Relaxed structures from a DFT study of interstitial C at the coincidence interface of Al3Sc(111) with Ru(0001)

They can include metastable forms and reference structures, such as a clean host or a free molecule. Learned potentials proposed many of the starting structures, and made any amorphous part.

A slab (Al54CRu52Sc18), relaxed in r2SCAN with the first 25 atoms held:
125
Lattice="8.6688 5.0049 0 -8.6688 5.0049 0 0 0 33.41" pbc="T T F"
Ru -1.451 5.388 12.631
Ru 0.715 7.212 12.631
Ru -1.948 8.176 12.631
Ru -0.724 2.643 12.686
Ru -3.372 3.462 12.69
Ru 3.98 3.913 12.686
Ru -5.941 4.21 12.686
Ru 1.166 4.573 12.726
Ru 6.014 5.797 12.69
Ru -3.962 6.317 12.726
Ru 3.343 6.512 12.69
Ru 0.112 9.886 12.726
Ru 1.995 1.92 12.762
Al 3.46 2.649 14.802
Al -2.259 2.723 14.794
Al 0.631 2.825 14.802
Al 4.817 5.203 14.794
Al -6.775 5.292 14.802
Al 3.427 7.845 14.794
Al -0.731 5.261 14.937
Al -2.418 7.616 14.937
Al 0.465 7.899 14.937
Sc -3.725 5.145 14.993
Sc 7.647 5.262 14.993
Sc 2.063 5.365 14.993
C 1.762 6.159 5.602
Ru 2.97 4.907 6.394
Ru 0.083 5.725 6.387
Ru 2.277 7.811 6.395
Ru -1.107 1.143 6.511
Ru 3.521 2.313 6.508
Ru 0.864 2.999 6.5
Ru -1.797 3.826 6.514
Ru 5.566 4.23 6.51
Ru -4.434 4.596 6.513
Ru -7.113 5.391 6.51
Ru -2.433 6.563 6.507
Ru 4.953 6.936 6.503
Ru -0.493 8.508 6.499
Ru 1.995 1.913 8.526
Ru -0.678 2.676 8.528
Ru -3.344 3.46 8.536
Ru 3.998 3.836 8.548
Ru 1.317 4.602 8.498
Ru -8.646 4.998 8.526
Ru -1.373 5.377 8.539
Ru 6.005 5.763 8.533
Ru -4.01 6.174 8.522
Ru 3.327 6.526 8.505
Ru 0.678 7.29 8.485
Ru -2.003 8.094 8.518
Ru -5.988 4.251 8.552
Ru -1.085 1.121 10.613
Ru 3.527 2.323 10.628
Ru 0.874 3.057 10.613
Ru -1.795 3.827 10.617
Ru 5.55 4.25 10.618
Ru -4.437 4.658 10.625
Ru 2.843 4.989 10.599
Ru -7.097 5.394 10.628
Ru 0.2 5.749 10.569
Ru -2.458 6.581 10.592
Ru 4.877 6.922 10.594
Ru 2.23 7.683 10.595
Ru -0.409 8.452 10.578
Al 0.551 1.096 17.282
Al -3.778 3.568 17.306
Sc -0.881 3.573 17.296
Al 2 3.585 17.282
Sc 4.861 3.589 17.296
Al -5.235 6.094 17.283
Al -2.319 6.083 17.318
Al 0.549 6.117 17.319
Al 3.454 6.112 17.308
Al 6.308 6.099 17.309
Al -0.915 8.583 17.318
Sc 2.004 8.618 17.295
Sc 1.994 1.926 19.649
Al -0.895 1.93 19.67
Al -5.235 4.426 19.671
Al -2.331 4.422 19.68
Al 0.55 4.428 19.668
Al 3.439 4.426 19.671
Al 6.316 4.422 19.681
Al -3.787 6.932 19.669
Sc -0.896 6.931 19.667
Al 1.993 6.944 19.681
Sc 4.883 6.931 19.657
Al 0.547 9.434 19.668
Al -2.341 2.762 22.036
Al 0.548 2.763 22.032
Al 3.437 2.763 22.032
Al -6.677 5.266 22.035
Sc -3.789 5.266 22.04
Al -0.898 5.265 22.039
Sc 1.992 5.266 22.041
Al 4.88 5.265 22.039
Sc 7.771 5.267 22.041
Al -2.343 7.768 22.037
Al 0.548 7.769 22.036
Al 3.437 7.769 22.036
Al 0.521 1.082 24.439
Al -3.789 3.63 24.436
Sc -0.899 3.599 24.373
Al 1.989 3.63 24.435
Sc 4.877 3.6 24.373
Al -5.211 6.089 24.439
Al -2.37 6.087 24.441
Al 0.57 6.088 24.441
Al 3.41 6.088 24.44
Al 6.348 6.088 24.44
Al -0.9 8.637 24.437
Sc 1.989 8.606 24.373
Sc 1.988 1.939 26.722
Sc -0.902 6.943 26.724
Sc 4.877 6.943 26.723
Al -0.902 1.909 26.891
Al -5.212 4.454 26.892
Al -2.371 4.454 26.888
Al 0.568 4.455 26.894
Al 3.407 4.455 26.888
Al 6.346 4.454 26.895
Al -3.791 6.913 26.891
Al 1.988 6.915 26.894
Al 0.518 9.46 26.888

A slab (Al54CRu52Sc18), relaxed in r2SCAN with the first 25 atoms held:
125
Lattice="8.6688 5.0049 0 -8.6688 5.0049 0 0 0 33.41" pbc="T T F"
Ru -1.451 5.388 12.631
Ru 0.715 7.212 12.631
Ru -1.948 8.176 12.631
Ru -0.724 2.643 12.686
Ru -3.372 3.462 12.69
Ru 3.98 3.913 12.686
Ru -5.941 4.21 12.686
Ru 1.166 4.573 12.726
Ru 6.014 5.797 12.69
Ru -3.962 6.317 12.726
Ru 3.343 6.512 12.69
Ru 0.112 9.886 12.726
Ru 1.995 1.92 12.762
Al 3.46 2.649 14.802
Al -2.259 2.723 14.794
Al 0.631 2.825 14.802
Al 4.817 5.203 14.794
Al -6.775 5.292 14.802
Al 3.427 7.845 14.794
Al -0.731 5.261 14.937
Al -2.418 7.616 14.937
Al 0.465 7.899 14.937
Sc -3.725 5.145 14.993
Sc 7.647 5.262 14.993
Sc 2.063 5.365 14.993
Ru -1.111 1.146 6.503
Ru 3.547 2.308 6.502
Ru 0.882 3.063 6.501
Ru -1.789 3.835 6.504
Ru 5.547 4.231 6.504
Ru -4.45 4.615 6.504
Ru 2.883 4.991 6.504
Ru -7.11 5.382 6.501
Ru 0.206 5.763 6.5
Ru -2.447 6.547 6.5
Ru 4.885 6.921 6.505
Ru 2.226 7.691 6.505
Ru -0.44 8.453 6.5
Ru 1.996 1.917 8.514
Ru -0.673 2.674 8.518
Ru -3.346 3.463 8.524
Ru 3.986 3.849 8.519
Ru -5.994 4.233 8.518
Ru 1.317 4.597 8.515
Ru -1.354 5.377 8.508
Ru 6.005 5.769 8.523
Ru -4.012 6.169 8.516
Ru 3.328 6.527 8.523
Ru 0.674 7.295 8.507
Ru -2.001 8.094 8.508
Ru 0.014 9.999 8.515
Ru -1.085 1.122 10.612
Ru 3.532 2.323 10.617
Ru 0.874 3.05 10.616
Ru -1.797 3.832 10.608
Ru 5.547 4.247 10.609
Ru -4.445 4.656 10.613
Ru 2.841 4.984 10.613
Ru -7.094 5.389 10.616
Ru 0.193 5.745 10.581
Ru -2.46 6.573 10.581
Ru 4.884 6.925 10.595
Ru 2.233 7.689 10.608
Ru -0.419 8.456 10.58
Al 0.551 1.096 17.282
Al -3.778 3.569 17.306
Sc -0.881 3.573 17.296
Al 2 3.585 17.283
Sc 4.86 3.59 17.296
Al -5.233 6.093 17.285
Al -2.321 6.084 17.319
Al 0.548 6.12 17.318
Al 3.452 6.113 17.308
Al 6.306 6.101 17.307
Al -0.916 8.586 17.32
Sc 2.003 8.62 17.295
Sc 1.999 1.919 19.647
Al -0.893 1.924 19.667
Al -5.231 4.423 19.676
Al -2.333 4.427 19.678
Al 0.55 4.429 19.662
Al 3.439 4.423 19.673
Al 6.315 4.427 19.687
Al -3.787 6.932 19.673
Sc -0.9 6.94 19.665
Al 1.989 6.947 19.683
Sc 4.88 6.93 19.658
Al 0.548 9.433 19.674
Al -2.34 2.761 22.006
Al 0.562 2.753 21.995
Al 3.442 2.76 22.037
Al -6.665 5.249 22.042
Al -0.898 5.282 22.005
Sc 1.984 5.26 22.043
Al 4.866 5.278 22.045
Al -2.353 7.786 22.043
Al 0.551 7.775 22.04
Al 3.438 7.75 22.042
Sc -3.777 5.256 22.065
Sc 7.768 5.28 22.065
Sc -0.856 3.62 24.31
Al 0.561 1.059 24.417
Al 2 3.618 24.435
Sc 4.869 3.617 24.392
Al -2.369 6.129 24.417
Al 0.569 6.096 24.441
Sc 2.003 8.585 24.392
Al -3.794 3.594 24.469
Al -5.189 6.074 24.483
Al 3.379 6.068 24.451
Al 6.316 6.094 24.471
Al -0.9 8.657 24.48
C -2.361 2.753 25.671
Sc 1.934 1.915 26.723
Sc -0.945 6.899 26.722
Al -0.894 1.905 26.85
Al -2.37 4.452 26.844
Al 0.515 4.421 26.917
Al 3.311 4.395 26.895
Al -3.845 6.91 26.902
Al 1.893 6.859 26.906
Sc 4.772 6.875 26.854
Al 0.491 9.404 26.896
Al 6.327 4.377 26.984
Al -5.28 4.46 26.98

A slab (Al54CRu52Sc18), relaxed in r2SCAN with the first 25 atoms held:
125
Lattice="8.6688 5.0049 0 -8.6688 5.0049 0 0 0 33.41" pbc="T T F"
Ru -1.451 5.388 12.631
Ru 0.715 7.212 12.631
Ru -1.948 8.176 12.631
Ru -0.724 2.643 12.686
Ru -3.372 3.462 12.69
Ru 3.98 3.913 12.686
Ru -5.941 4.21 12.686
Ru 1.166 4.573 12.726
Ru 6.014 5.797 12.69
Ru -3.962 6.317 12.726
Ru 3.343 6.512 12.69
Ru 0.112 9.886 12.726
Ru 1.995 1.92 12.762
Al 3.46 2.649 14.802
Al -2.259 2.723 14.794
Al 0.631 2.825 14.802
Al 4.817 5.203 14.794
Al -6.775 5.292 14.802
Al 3.427 7.845 14.794
Al -0.731 5.261 14.937
Al -2.418 7.616 14.937
Al 0.465 7.899 14.937
Sc -3.725 5.145 14.993
Sc 7.647 5.262 14.993
Sc 2.063 5.365 14.993
Ru -1.111 1.146 6.503
Ru 3.547 2.308 6.502
Ru 0.882 3.063 6.501
Ru -1.789 3.835 6.504
Ru 5.547 4.231 6.504
Ru -4.45 4.615 6.504
Ru 2.883 4.992 6.504
Ru -7.11 5.382 6.501
Ru 0.206 5.763 6.5
Ru -2.447 6.547 6.5
Ru 4.885 6.921 6.505
Ru 2.225 7.691 6.505
Ru -0.44 8.453 6.5
Ru 1.996 1.917 8.514
Ru -0.673 2.674 8.518
Ru -3.346 3.463 8.523
Ru 3.986 3.85 8.519
Ru -5.994 4.233 8.518
Ru 1.317 4.597 8.515
Ru -1.354 5.377 8.508
Ru 6.005 5.769 8.523
Ru -4.012 6.169 8.516
Ru 3.327 6.527 8.523
Ru 0.674 7.295 8.507
Ru -2.001 8.094 8.507
Ru 0.014 9.999 8.515
Ru -1.085 1.122 10.612
Ru 3.532 2.323 10.616
Ru 0.874 3.05 10.616
Ru -1.798 3.832 10.608
Ru 5.547 4.247 10.609
Ru -4.445 4.656 10.614
Ru 2.841 4.984 10.613
Ru -7.094 5.389 10.616
Ru 0.193 5.745 10.581
Ru -2.46 6.573 10.581
Ru 4.883 6.925 10.595
Ru 2.233 7.69 10.608
Ru -0.419 8.455 10.58
Al 0.55 1.097 17.281
Al -3.778 3.568 17.306
Sc -0.882 3.572 17.307
Al 1.997 3.586 17.283
Sc 4.858 3.587 17.29
Al -5.237 6.092 17.282
Al -2.319 6.081 17.318
Al 0.547 6.116 17.317
Al 3.453 6.112 17.306
Al 6.306 6.099 17.308
Al -0.917 8.584 17.319
Sc 2.003 8.619 17.29
Sc 1.991 1.925 19.649
Al -0.898 1.931 19.679
Al -5.234 4.426 19.664
Al -2.327 4.417 19.69
Al 0.542 4.422 19.678
Al 3.435 4.425 19.664
Al 6.316 4.424 19.674
Al -3.787 6.926 19.661
Sc -0.898 6.927 19.667
Al 1.99 6.94 19.674
Sc 4.881 6.93 19.657
Al 0.544 9.435 19.663
Al 0.533 2.769 22.047
Al 3.433 2.76 22.025
Al -6.68 5.265 22.025
Sc -3.796 5.267 22.035
Sc 1.994 5.267 22.037
Al 4.878 5.266 22.032
Sc 7.769 5.258 22.039
Al -2.343 7.764 22.03
Al 0.544 7.765 22.028
Al 3.436 7.766 22.027
Al -2.332 2.77 22.052
Al -0.9 5.248 22.053
Al 0.54 1.074 24.415
Al -3.807 3.611 24.419
Al 2.005 3.612 24.417
Sc 4.877 3.597 24.355
Al -5.207 6.082 24.442
Al -2.368 6.108 24.424
Al 0.565 6.109 24.422
Al 3.404 6.082 24.444
Al 6.326 6.079 24.419
Sc 1.989 8.605 24.352
Sc -0.899 3.595 24.542
Al -0.901 8.645 24.45
Sc 1.967 1.946 26.723
Sc -0.904 6.917 26.73
Sc 4.896 6.948 26.725
Al -0.902 1.64 26.803
Al -2.589 4.572 26.806
Al 0.79 4.578 26.808
Al 6.317 4.388 26.924
Al -5.273 4.451 26.916
Al 3.469 4.452 26.909
Al -3.825 6.96 26.919
Al 2.023 6.964 26.921
Al 0.546 9.396 26.915
C -0.897 3.592 26.989
